Relaxed point defects in Ca6Sb2Te3 (C2/m)

Each is one defect in a periodic cell, named by the atoms that it adds and removes. Nearby atoms may have rearranged, and its site needn't be the most stable one. Unless it was free, the lattice is the bulk crystal's, which may come from another functional.

One Te vacancy (Ca36Sb12Te17), relaxed in r2SCAN+rVV10:
65
Lattice="0 13.4552 0 -11.7286 -20.1828 -0.0781 -5.1141 0 14.8705" pbc="T T T"
Sb -7.83 -9.019 -0.051
Sb -7.83 -4.437 -0.051
Sb -11.741 -15.723 -0.026
Sb -11.741 -11.187 -0.026
Ca -6.731 -6.728 1.759
Ca -2.854 0 1.8
Ca -10.27 -9.202 1.879
Ca -10.27 -4.253 1.879
Ca -6.379 -2.47 1.891
Ca -6.379 2.47 1.891
Ca -2.496 4.206 1.881
Ca -2.496 9.249 1.881
Ca -11 -13.455 2.023
Te -9.132 -11.426 3.686
Te -9.076 -6.728 3.668
Te -5.153 -4.699 3.671
Te -9.132 -2.029 3.686
Te -5.21 0 3.69
Te -1.279 2.037 3.718
Te -5.153 4.699 3.671
Te -1.279 11.418 3.718
Ca -3.286 6.728 5.334
Ca -11.79 -15.977 5.477
Ca -11.79 -10.934 5.477
Ca -7.907 -9.197 5.467
Ca -7.907 -4.258 5.467
Ca -4.015 -2.474 5.478
Ca -4.015 2.474 5.478
Ca -11.432 -6.728 5.557
Ca -7.554 0 5.598
Sb -10.345 -8.998 7.402
Sb -10.345 -4.458 7.402
Sb -6.455 -2.291 7.408
Sb -6.455 2.291 7.408
Sb -2.545 4.459 7.384
Sb -2.545 8.996 7.384
Ca -13.21 -13.455 9.161
Ca -9.287 -6.728 9.241
Ca -5.385 0 9.241
Ca -12.826 -9.211 9.283
Ca -12.826 -4.244 9.283
Ca -8.904 -2.476 9.338
Ca -8.904 2.476 9.338
Ca -4.996 4.266 9.333
Ca -4.996 9.189 9.333
Te -11.665 -11.416 11.087
Te -11.668 -6.728 11.093
Te -7.735 -4.689 11.141
Te -11.665 -2.039 11.087
Te -7.731 0 11.135
Te -7.735 4.689 11.141
Te -3.836 2.056 11.153
Te -3.836 6.728 11.153
Te -3.836 11.399 11.153
Ca -14.404 -15.916 12.894
Ca -14.404 -10.994 12.894
Ca -10.496 -9.204 12.889
Ca -10.496 -4.251 12.889
Ca -6.573 -2.483 12.944
Ca -6.573 2.483 12.944
Ca -14.015 -6.728 12.987
Ca -10.112 0 12.986
Ca -6.19 6.728 13.066
Sb -9.055 -2.27 14.826
Sb -9.055 2.27 14.826
